Relaxed surfaces of Ag2SnSe2S (Cmc21)

Miller indices refer to the conventional cell with roughly a = 12.8 Å, b = 7.4 Å, c = 6.9 Å. A slab's termination, or an adsorbate's site, needn't be the most stable one. Unless it was free, the lattice is the bulk crystal's, which may come from another functional.

A (310) slab (12 Ag, 6 S, 12 Se and 6 Sn atoms), relaxed in r2SCAN+rVV10 with the first 24 atoms held:
36
Lattice="6.8262 0 0 0 12.6383 0 0 0 26.6185" pbc="T T F"
Ag 6.812 10.716 10.702
Se 4.217 6.282 10.82
Sn 0.136 2.11 10.889
Se 4.217 10.456 10.889
S 4.446 2.239 10.962
Ag 6.812 6.255 11.139
Ag 3.399 0.113 11.859
S 1.033 4.128 12.036
Sn 3.55 4.257 12.109
Se 0.804 8.55 12.109
Se 0.804 0.085 12.178
Ag 3.399 8.29 12.296
Ag 6.812 4.445 14.322
Se 4.217 0.012 14.44
Se 4.217 4.185 14.509
Sn 0.136 8.478 14.509
S 4.446 8.607 14.582
Ag 6.812 12.622 14.76
Ag 3.399 6.48 15.479
Se 0.804 2.279 15.729
S 1.033 10.495 15.656
Sn 3.55 10.624 15.729
Se 0.804 6.452 15.798
Ag 3.399 2.019 15.916
Se 4.337 12.461 7.214
Ag 6.78 12.428 8.303
S 0.93 10.147 8.374
Se 0.738 2.276 8.486
Sn 3.07 11.004 8.76
Ag 3.112 1.358 8.933
Ag 6.525 11.377 17.685
Sn 6.483 1.731 17.859
Se 4.151 10.459 18.133
S 4.343 2.588 18.245
Ag 3.367 0.306 18.315
Se 0.923 0.274 19.404

A (310) slab with H added as an adsorbate (12 Ag, 1 H, 6 S, 12 Se and 6 Sn atoms, net moment 0.9 μB), relaxed in r2SCAN+rVV10 with the first 18 atoms held:
37
Lattice="6.8262 0 0 0 12.6383 0 0 0 26.6185" pbc="T T F"
Se 4.337 12.461 5.964
S 0.93 10.147 7.124
Ag 6.78 12.428 7.053
Se 0.738 2.276 7.236
Sn 3.07 11.004 7.51
Ag 3.112 1.358 7.683
Ag 6.812 10.716 9.452
Sn 0.136 2.11 9.639
Se 4.217 6.282 9.57
Se 4.217 10.456 9.639
S 4.446 2.239 9.712
Ag 6.812 6.255 9.889
Ag 3.399 0.113 10.609
S 1.033 4.128 10.786
Se 0.804 0.085 10.928
Sn 3.55 4.257 10.859
Se 0.804 8.55 10.859
Ag 3.399 8.29 11.046
Se 4.176 0.046 13.184
Se 4.37 4.228 13.228
Ag 0.206 4.57 13.195
Sn 0.077 8.476 13.265
S 4.378 8.569 13.352
Ag 6.761 0.09 13.53
Ag 3.01 6.376 13.669
Se 0.999 2.317 14.33
S 0.945 10.529 14.387
Sn 3.455 10.62 14.409
Ag 3.625 2.128 14.771
Se 0.705 6.59 14.761
Ag 6.434 11.588 16.477
Sn 0.234 2.474 16.746
Se 4.156 10.414 16.805
S 4.655 2.593 17.01
Ag 3.9 0.29 17.053
H 0.893 3.901 17.442
Se 1.247 0.384 17.796

A (310) slab with H added as an adsorbate (12 Ag, 1 H, 6 S, 12 Se and 6 Sn atoms, net moment 1 μB), relaxed in r2SCAN+rVV10 with the first 18 atoms held:
37
Lattice="6.8262 0 0 0 12.6383 0 0 0 26.6185" pbc="T T F"
Se 4.337 12.461 5.964
S 0.93 10.147 7.124
Ag 6.78 12.428 7.053
Se 0.738 2.276 7.236
Sn 3.07 11.004 7.51
Ag 3.112 1.358 7.683
Ag 6.812 10.716 9.452
Sn 0.136 2.11 9.639
Se 4.217 6.282 9.57
Se 4.217 10.456 9.639
S 4.446 2.239 9.712
Ag 6.812 6.255 9.889
Ag 3.399 0.113 10.609
S 1.033 4.128 10.786
Se 0.804 0.085 10.928
Sn 3.55 4.257 10.859
Se 0.804 8.55 10.859
Ag 3.399 8.29 11.046
Ag 0.019 4.604 13.087
Se 4.463 12.491 13.073
Se 4.235 4.063 13.26
Sn 0.089 8.512 13.258
S 4.396 8.506 13.366
Ag 0.219 0.704 13.476
Ag 3.023 6.321 13.66
Ag 2.948 1.586 14.066
S 1.008 10.655 14.15
Sn 3.511 10.568 14.435
Se 0.7 6.599 14.706
Se 0.972 2.859 14.925
Sn 6.238 1.282 16.299
H 4.044 3.245 16.264
Ag 6.606 11.008 16.321
Se 4.084 10.584 16.834
Ag 3.122 0.452 16.941
S 4.399 2.62 17.405
Se 0.764 0.104 18.064

A (310) slab with H added as an adsorbate (12 Ag, 1 H, 6 S, 12 Se and 6 Sn atoms, net moment 1 μB), relaxed in r2SCAN+rVV10 with the first 18 atoms held:
37
Lattice="6.8262 0 0 0 12.6383 0 0 0 26.6185" pbc="T T F"
Se 4.337 12.461 5.964
S 0.93 10.147 7.124
Ag 6.78 12.428 7.053
Se 0.738 2.276 7.236
Sn 3.07 11.004 7.51
Ag 3.112 1.358 7.683
Ag 6.812 10.716 9.452
Sn 0.136 2.11 9.639
Se 4.217 6.282 9.57
Se 4.217 10.456 9.639
S 4.446 2.239 9.712
Ag 6.812 6.255 9.889
Ag 3.399 0.113 10.609
S 1.033 4.128 10.786
Se 0.804 0.085 10.928
Sn 3.55 4.257 10.859
Se 0.804 8.55 10.859
Ag 3.399 8.29 11.046
Ag 6.809 4.514 13.087
Se 4.458 12.458 13.072
Se 4.208 4.035 13.266
Sn 0.096 8.471 13.26
S 4.399 8.48 13.359
Ag 0.205 0.701 13.466
Ag 3.044 6.32 13.697
Ag 2.949 1.558 14.061
S 1.002 10.618 14.162
Sn 3.506 10.531 14.428
Se 0.691 6.54 14.686
Se 0.991 2.835 14.947
Sn 6.257 1.222 16.27
Ag 6.609 10.957 16.342
Se 4.072 10.555 16.828
Ag 3.039 0.4 16.91
S 4.347 2.578 17.238
Se 0.723 0.076 18.109
H 4.74 2.281 18.493

A (310) slab with H added as an adsorbate (12 Ag, 1 H, 6 S, 12 Se and 6 Sn atoms, net moment 1 μB), relaxed in r2SCAN+rVV10 with the first 18 atoms held:
37
Lattice="6.8262 0 0 0 12.6383 0 0 0 26.6185" pbc="T T F"
Se 4.337 12.461 5.964
S 0.93 10.147 7.124
Ag 6.78 12.428 7.053
Se 0.738 2.276 7.236
Sn 3.07 11.004 7.51
Ag 3.112 1.358 7.683
Ag 6.812 10.716 9.452
Sn 0.136 2.11 9.639
Se 4.217 6.282 9.57
Se 4.217 10.456 9.639
S 4.446 2.239 9.712
Ag 6.812 6.255 9.889
Ag 3.399 0.113 10.609
S 1.033 4.128 10.786
Se 0.804 0.085 10.928
Sn 3.55 4.257 10.859
Se 0.804 8.55 10.859
Ag 3.399 8.29 11.046
Ag 0.109 4.698 13.123
Se 4.171 0.047 13.199
Se 4.323 4.195 13.245
Sn 0.065 8.504 13.255
Ag 6.803 0.401 13.425
S 4.372 8.562 13.358
Ag 2.981 6.361 13.655
S 0.95 10.633 14.225
Sn 3.469 10.61 14.426
Se 1.098 2.585 14.476
Se 0.696 6.651 14.775
Ag 3.631 2.062 14.902
Sn 6.45 1.349 16.137
Ag 6.435 11.065 16.338
Se 3.996 10.371 16.869
Ag 3.814 0.244 17.242
S 4.627 2.529 17.188
Se 1.085 12.608 18.034
H 0.144 0.471 19.055

A (310) slab with H added as an adsorbate (12 Ag, 1 H, 6 S, 12 Se and 6 Sn atoms, net moment 1 μB), relaxed in r2SCAN+rVV10 with the first 18 atoms held:
37
Lattice="6.8262 0 0 0 12.6383 0 0 0 26.6185" pbc="T T F"
Se 4.337 12.461 5.964
S 0.93 10.147 7.124
Ag 6.78 12.428 7.053
Se 0.738 2.276 7.236
Sn 3.07 11.004 7.51
Ag 3.112 1.358 7.683
Ag 6.812 10.716 9.452
Sn 0.136 2.11 9.639
Se 4.217 6.282 9.57
Se 4.217 10.456 9.639
S 4.446 2.239 9.712
Ag 6.812 6.255 9.889
Ag 3.399 0.113 10.609
S 1.033 4.128 10.786
Se 0.804 0.085 10.928
Sn 3.55 4.257 10.859
Se 0.804 8.55 10.859
Ag 3.399 8.29 11.046
Ag 6.735 3.624 13.047
Se 4.586 12.452 13.036
Sn 6.743 8.863 13.238
Se 4.229 4.184 13.275
S 4.165 8.564 13.434
Ag 0.272 0.509 13.593
Ag 2.947 6.418 13.63
Se 0.491 6.523 14.441
S 1.217 10.807 14.471
Sn 3.646 10.686 14.584
Ag 4.294 1.767 14.655
Se 1.524 2.522 14.717
H 0.813 7.189 15.716
Sn 0.118 1.775 16.648
Ag 6.797 11.481 16.579
Se 4.449 10.494 16.949
S 4.779 2.634 16.966
Ag 3.755 0.364 17.197
Se 1.293 0.347 18.28

A (310) slab (12 Ag, 6 S, 12 Se and 6 Sn atoms), relaxed in r2SCAN+rVV10 with the first 18 atoms held:
36
Lattice="6.8262 0 0 0 12.6383 0 0 0 26.6185" pbc="T T F"
Se 4.337 12.461 5.964
S 0.93 10.147 7.124
Ag 6.78 12.428 7.053
Se 0.738 2.276 7.236
Sn 3.07 11.004 7.51
Ag 3.112 1.358 7.683
Ag 6.812 10.716 9.452
Sn 0.136 2.11 9.639
Se 4.217 6.282 9.57
Se 4.217 10.456 9.639
S 4.446 2.239 9.712
Ag 6.812 6.255 9.889
Ag 3.399 0.113 10.609
S 1.033 4.128 10.786
Se 0.804 0.085 10.928
Sn 3.55 4.257 10.859
Se 0.804 8.55 10.859
Ag 3.399 8.29 11.046
Ag 0.1 4.672 13.117
Se 4.21 0.051 13.191
Se 4.297 4.25 13.247
Sn 0.104 8.496 13.269
S 4.416 8.608 13.328
Ag 6.813 0.212 13.492
Ag 3.022 6.47 13.652
S 1.016 10.581 14.284
Se 0.981 2.455 14.415
Sn 3.529 10.635 14.454
Ag 3.6 2.126 14.736
Se 0.714 6.61 14.759
Ag 6.535 11.428 16.352
Sn 6.655 1.766 16.51
Se 4.193 10.442 16.842
Ag 3.597 0.329 17.032
S 4.537 2.62 17.036
Se 1.09 0.267 18.014
